Relaxed structures from a DFT study of EtNH2 adsorbed on bare TiN(100)

They can include metastable forms and reference structures, such as a clean host or a free molecule. Learned potentials proposed many of the starting structures, and made any amorphous part.

A slab (C2H7N53Ti52), relaxed in r2SCAN+rVV10 with the first 52 atoms held:
114
Lattice="10.77 0 0 0 10.77 0 0 0 27" pbc="T T F"
N 0 0 5
Ti 2.071 0.414 5
N 4.142 0.828 5
Ti 6.213 1.243 5
N 8.285 1.657 5
Ti 10.356 2.071 5
N 1.657 2.485 5
Ti 3.728 2.9 5
N 5.799 3.314 5
Ti 7.87 3.728 5
N 9.941 4.142 5
Ti 1.243 4.557 5
N 3.314 4.971 5
Ti 5.385 5.385 5
N 7.456 5.799 5
Ti 9.527 6.213 5
N 0.828 6.628 5
Ti 2.9 7.042 5
N 4.971 7.456 5
Ti 7.042 7.87 5
N 9.113 8.285 5
Ti 0.414 8.699 5
N 2.485 9.113 5
Ti 4.557 9.527 5
N 6.628 9.941 5
Ti 8.699 10.356 5
Ti 0 0 7.112
N 2.071 0.414 7.112
Ti 4.142 0.828 7.112
N 6.213 1.243 7.112
Ti 8.285 1.657 7.112
N 10.356 2.071 7.112
Ti 1.657 2.485 7.112
N 3.728 2.9 7.112
Ti 5.799 3.314 7.112
N 7.87 3.728 7.112
Ti 9.941 4.142 7.112
N 1.243 4.557 7.112
Ti 3.314 4.971 7.112
N 5.385 5.385 7.112
Ti 7.456 5.799 7.112
N 9.527 6.213 7.112
Ti 0.828 6.628 7.112
N 2.9 7.042 7.112
Ti 4.971 7.456 7.112
N 7.042 7.87 7.112
Ti 9.113 8.285 7.112
N 0.414 8.699 7.112
Ti 2.485 9.113 7.112
N 4.557 9.527 7.112
Ti 6.628 9.941 7.112
N 8.699 10.356 7.112
Ti 2.072 0.414 9.221
N 4.143 0.828 9.237
Ti 6.214 1.245 9.22
N 8.286 1.654 9.241
Ti 10.356 2.068 9.218
N 1.656 2.485 9.237
Ti 3.728 2.9 9.22
N 5.8 3.314 9.238
Ti 7.87 3.731 9.218
N 9.941 4.146 9.239
Ti 1.243 4.556 9.22
N 3.314 4.972 9.238
Ti 5.384 5.385 9.221
N 7.456 5.8 9.237
Ti 9.524 6.231 9.231
N 0.827 6.628 9.239
Ti 2.897 7.042 9.217
N 4.974 7.457 9.239
Ti 7.06 7.873 9.231
N 9.113 8.285 9.238
Ti 0.397 8.696 9.231
N 2.482 9.112 9.241
Ti 4.559 9.528 9.217
N 6.629 9.942 9.239
Ti 8.702 10.338 9.231
N 0 10.768 9.239
Ti 0.004 0.006 11.226
Ti 4.14 0.829 11.228
Ti 8.285 1.662 11.228
Ti 1.657 2.488 11.228
Ti 5.8 3.312 11.228
Ti 9.942 4.14 11.226
Ti 3.316 4.971 11.228
Ti 7.452 5.792 11.226
Ti 0.836 6.624 11.225
Ti 4.968 7.457 11.226
Ti 2.491 9.113 11.228
Ti 6.62 9.947 11.225
Ti 9.108 8.277 11.321
N 2.072 0.416 11.384
N 6.212 1.244 11.384
N 10.357 2.072 11.384
N 3.728 2.9 11.384
N 7.87 3.728 11.387
N 1.245 4.555 11.384
N 5.384 5.384 11.385
N 9.531 6.201 11.38
N 2.901 7.04 11.385
N 7.03 7.868 11.379
N 0.427 8.701 11.385
N 4.556 9.529 11.386
N 8.695 10.369 11.385
N 9.141 8.33 13.603
H 10.13 8.358 13.841
H 8.765 9.245 13.84
H 8.886 6.325 14.062
H 7.411 7.283 14.063
C 8.459 7.28 14.378
C 8.574 7.453 15.883
H 9.619 7.435 16.2
H 8.137 8.401 16.204
H 8.051 6.649 16.404

A slab (C2H7N53Ti52), relaxed in r2SCAN+rVV10 with the first 52 atoms held:
114
Lattice="10.77 0 0 0 10.77 0 0 0 27" pbc="T T F"
N 0 0 5
Ti 2.071 0.414 5
N 4.142 0.828 5
Ti 6.213 1.243 5
N 8.285 1.657 5
Ti 10.356 2.071 5
N 1.657 2.485 5
Ti 3.728 2.9 5
N 5.799 3.314 5
Ti 7.87 3.728 5
N 9.941 4.142 5
Ti 1.243 4.557 5
N 3.314 4.971 5
Ti 5.385 5.385 5
N 7.456 5.799 5
Ti 9.527 6.213 5
N 0.828 6.628 5
Ti 2.9 7.042 5
N 4.971 7.456 5
Ti 7.042 7.87 5
N 9.113 8.285 5
Ti 0.414 8.699 5
N 2.485 9.113 5
Ti 4.557 9.527 5
N 6.628 9.941 5
Ti 8.699 10.356 5
Ti 0 0 7.112
N 2.071 0.414 7.112
Ti 4.142 0.828 7.112
N 6.213 1.243 7.112
Ti 8.285 1.657 7.112
N 10.356 2.071 7.112
Ti 1.657 2.485 7.112
N 3.728 2.9 7.112
Ti 5.799 3.314 7.112
N 7.87 3.728 7.112
Ti 9.941 4.142 7.112
N 1.243 4.557 7.112
Ti 3.314 4.971 7.112
N 5.385 5.385 7.112
Ti 7.456 5.799 7.112
N 9.527 6.213 7.112
Ti 0.828 6.628 7.112
N 2.9 7.042 7.112
Ti 4.971 7.456 7.112
N 7.042 7.87 7.112
Ti 9.113 8.285 7.112
N 0.414 8.699 7.112
Ti 2.485 9.113 7.112
N 4.557 9.527 7.112
Ti 6.628 9.941 7.112
N 8.699 10.356 7.112
Ti 2.072 0.415 9.219
N 4.142 0.828 9.237
Ti 6.214 1.244 9.22
N 8.286 1.653 9.241
Ti 10.356 2.069 9.217
N 1.656 2.485 9.238
Ti 3.727 2.9 9.22
N 5.8 3.314 9.238
Ti 7.87 3.731 9.218
N 9.94 4.146 9.239
Ti 1.243 4.556 9.221
N 3.313 4.972 9.238
Ti 5.383 5.386 9.22
N 7.456 5.801 9.239
Ti 9.525 6.231 9.231
N 0.827 6.627 9.235
Ti 2.896 7.042 9.218
N 4.974 7.457 9.241
Ti 7.06 7.873 9.232
N 9.113 8.284 9.241
Ti 0.396 8.695 9.23
N 2.482 9.113 9.238
Ti 4.559 9.527 9.218
N 6.63 9.941 9.238
Ti 8.702 10.338 9.233
N 0 10.769 9.239
Ti 0.004 0.007 11.226
Ti 4.14 0.828 11.227
Ti 8.285 1.661 11.228
Ti 1.656 2.488 11.228
Ti 5.8 3.311 11.228
Ti 9.941 4.139 11.225
Ti 3.316 4.971 11.229
Ti 7.45 5.792 11.225
Ti 0.835 6.622 11.225
Ti 4.963 7.457 11.228
Ti 2.487 9.115 11.224
Ti 6.622 9.947 11.224
Ti 9.129 8.279 11.326
N 2.073 0.416 11.384
N 6.212 1.244 11.383
N 10.357 2.072 11.385
N 3.728 2.9 11.384
N 7.869 3.728 11.387
N 1.244 4.554 11.385
N 5.383 5.384 11.384
N 9.532 6.201 11.378
N 2.9 7.042 11.387
N 7.027 7.866 11.383
N 0.426 8.705 11.375
N 4.556 9.529 11.384
N 8.696 10.366 11.389
N 8.963 8.302 13.627
H 0.765 7.441 13.702
H 7.947 8.279 13.674
H 9.31 6.294 14.03
H 9.245 9.223 13.951
C 9.528 7.255 14.502
C 0.253 7.428 14.669
H 0.488 8.377 15.159
H 0.669 6.621 15.272
H 9.044 7.266 15.485

A slab (C2H7N53Ti52), relaxed in rev-vdW-DF2 with the first 52 atoms held:
114
Lattice="10.7851 0 0 0 10.7851 0 0 0 27.0378" pbc="T T F"
N 0 0 5.007
Ti 2.074 0.415 5.007
N 4.148 0.829 5.007
Ti 6.222 1.245 5.007
N 8.297 1.659 5.007
Ti 10.37 2.074 5.007
N 1.659 2.489 5.007
Ti 3.733 2.904 5.007
N 5.807 3.319 5.007
Ti 7.881 3.733 5.007
N 9.955 4.148 5.007
Ti 1.245 4.563 5.007
N 3.319 4.978 5.007
Ti 5.393 5.393 5.007
N 7.466 5.807 5.007
Ti 9.54 6.222 5.007
N 0.829 6.637 5.007
Ti 2.904 7.052 5.007
N 4.978 7.466 5.007
Ti 7.052 7.881 5.007
N 9.126 8.297 5.007
Ti 0.415 8.711 5.007
N 2.489 9.126 5.007
Ti 4.563 9.54 5.007
N 6.637 9.955 5.007
Ti 8.711 10.37 5.007
Ti 0 0 7.122
N 2.074 0.415 7.122
Ti 4.148 0.829 7.122
N 6.222 1.245 7.122
Ti 8.297 1.659 7.122
N 10.37 2.074 7.122
Ti 1.659 2.489 7.122
N 3.733 2.904 7.122
Ti 5.807 3.319 7.122
N 7.881 3.733 7.122
Ti 9.955 4.148 7.122
N 1.245 4.563 7.122
Ti 3.319 4.978 7.122
N 5.393 5.393 7.122
Ti 7.466 5.807 7.122
N 9.54 6.222 7.122
Ti 0.829 6.637 7.122
N 2.904 7.052 7.122
Ti 4.978 7.466 7.122
N 7.052 7.881 7.122
Ti 9.126 8.297 7.122
N 0.415 8.711 7.122
Ti 2.489 9.126 7.122
N 4.563 9.54 7.122
Ti 6.637 9.955 7.122
N 8.711 10.37 7.122
Ti 2.075 0.415 9.23
Ti 6.222 1.246 9.229
Ti 10.37 2.072 9.227
Ti 3.733 2.904 9.229
Ti 7.881 3.736 9.227
Ti 1.245 4.562 9.229
Ti 5.392 5.393 9.23
N 7.467 5.808 9.25
Ti 9.537 6.24 9.24
Ti 2.902 7.052 9.226
Ti 7.07 7.884 9.241
N 9.126 8.296 9.248
Ti 0.397 8.708 9.241
Ti 4.565 9.541 9.226
Ti 8.714 10.352 9.241
N 4.148 0.829 9.251
N 8.297 1.656 9.255
N 1.658 2.489 9.251
N 5.808 3.319 9.251
N 9.955 4.152 9.253
N 3.319 4.979 9.251
N 0.829 6.637 9.252
N 4.981 7.468 9.253
N 2.485 9.125 9.254
N 6.638 9.956 9.252
N 0 10.784 9.252
Ti 0.005 0.006 11.24
Ti 4.146 0.83 11.243
Ti 8.296 1.664 11.243
Ti 1.659 2.491 11.243
Ti 5.808 3.316 11.243
Ti 9.956 4.146 11.241
Ti 3.321 4.978 11.243
Ti 7.462 5.8 11.239
Ti 0.838 6.632 11.241
Ti 4.975 7.467 11.241
Ti 2.494 9.126 11.243
Ti 6.629 9.961 11.241
Ti 9.121 8.289 11.334
N 2.075 0.417 11.397
N 6.22 1.246 11.398
N 10.372 2.075 11.398
N 3.734 2.904 11.398
N 7.881 3.733 11.4
N 1.246 4.562 11.398
N 5.391 5.392 11.399
N 9.544 6.21 11.396
N 2.905 7.05 11.398
N 7.04 7.879 11.395
N 0.428 8.714 11.399
N 4.562 9.542 11.399
N 8.707 10.383 11.399
N 9.166 8.359 13.625
H 10.166 8.391 13.854
H 8.79 9.287 13.853
H 8.916 6.349 14.116
H 7.43 7.314 14.111
C 8.487 7.317 14.422
C 8.607 7.51 15.929
H 9.661 7.499 16.248
H 8.165 8.468 16.242
H 8.084 6.705 16.466

A slab (C2H7N53Ti52), relaxed in vdW-DF2 with the first 52 atoms held:
114
Lattice="11.0371 0 0 0 11.0371 0 0 0 27.6696" pbc="T T F"
N 0 0 5.124
Ti 2.122 0.424 5.124
N 4.245 0.849 5.124
Ti 6.367 1.274 5.124
N 8.491 1.698 5.124
Ti 10.613 2.122 5.124
N 1.698 2.547 5.124
Ti 3.821 2.972 5.124
N 5.943 3.396 5.124
Ti 8.065 3.821 5.124
N 10.188 4.245 5.124
Ti 1.274 4.67 5.124
N 3.396 5.094 5.124
Ti 5.519 5.519 5.124
N 7.641 5.943 5.124
Ti 9.763 6.367 5.124
N 0.849 6.792 5.124
Ti 2.972 7.217 5.124
N 5.094 7.641 5.124
Ti 7.217 8.065 5.124
N 9.339 8.491 5.124
Ti 0.424 8.915 5.124
N 2.547 9.339 5.124
Ti 4.67 9.763 5.124
N 6.792 10.188 5.124
Ti 8.915 10.613 5.124
Ti 0 0 7.288
N 2.122 0.424 7.288
Ti 4.245 0.849 7.288
N 6.367 1.274 7.288
Ti 8.491 1.698 7.288
N 10.613 2.122 7.288
Ti 1.698 2.547 7.288
N 3.821 2.972 7.288
Ti 5.943 3.396 7.288
N 8.065 3.821 7.288
Ti 10.188 4.245 7.288
N 1.274 4.67 7.288
Ti 3.396 5.094 7.288
N 5.519 5.519 7.288
Ti 7.641 5.943 7.288
N 9.763 6.367 7.288
Ti 0.849 6.792 7.288
N 2.972 7.217 7.288
Ti 5.094 7.641 7.288
N 7.217 8.065 7.288
Ti 9.339 8.491 7.288
N 0.424 8.915 7.288
Ti 2.547 9.339 7.288
N 4.67 9.763 7.288
Ti 6.792 10.188 7.288
N 8.915 10.613 7.288
Ti 2.124 0.424 9.447
Ti 6.368 1.276 9.446
Ti 10.612 2.119 9.444
Ti 3.821 2.972 9.447
Ti 8.066 3.824 9.444
Ti 1.274 4.668 9.446
Ti 5.517 5.518 9.447
Ti 2.969 7.217 9.443
Ti 4.673 9.764 9.443
N 4.245 0.848 9.478
N 8.491 1.694 9.483
N 1.697 2.547 9.477
N 5.944 3.396 9.478
N 10.187 4.248 9.481
N 3.396 5.095 9.478
N 7.641 5.944 9.476
Ti 9.76 6.392 9.462
N 0.848 6.792 9.48
N 5.098 7.642 9.48
Ti 7.24 8.07 9.463
N 9.339 8.49 9.475
Ti 0.401 8.911 9.464
N 2.544 9.338 9.482
N 6.793 10.188 9.48
Ti 8.918 10.589 9.463
N 0 11.036 9.479
Ti 0.007 0.009 11.51
Ti 4.24 0.849 11.513
Ti 8.492 1.703 11.514
Ti 1.697 2.552 11.513
Ti 5.943 3.391 11.513
Ti 10.188 4.244 11.511
Ti 3.401 5.095 11.514
Ti 7.633 5.931 11.507
Ti 0.861 6.786 11.511
Ti 5.093 7.643 11.511
Ti 2.552 9.338 11.514
Ti 6.781 10.198 11.512
Ti 9.332 8.481 11.619
N 2.124 0.427 11.652
N 6.365 1.275 11.653
N 10.615 2.124 11.653
N 3.821 2.972 11.652
N 8.064 3.82 11.655
N 1.276 4.668 11.653
N 5.518 5.517 11.653
N 9.767 6.354 11.654
N 2.973 7.215 11.653
N 7.204 8.062 11.653
N 0.439 8.918 11.655
N 4.668 9.765 11.655
N 8.911 10.627 11.655
N 9.397 8.573 13.968
H 10.393 8.57 14.195
H 9.058 9.51 14.194
H 9.062 6.578 14.506
H 7.626 7.599 14.517
C 8.68 7.557 14.803
C 8.841 7.766 16.316
H 9.892 7.71 16.61
H 8.451 8.741 16.622
H 8.295 6.996 16.867
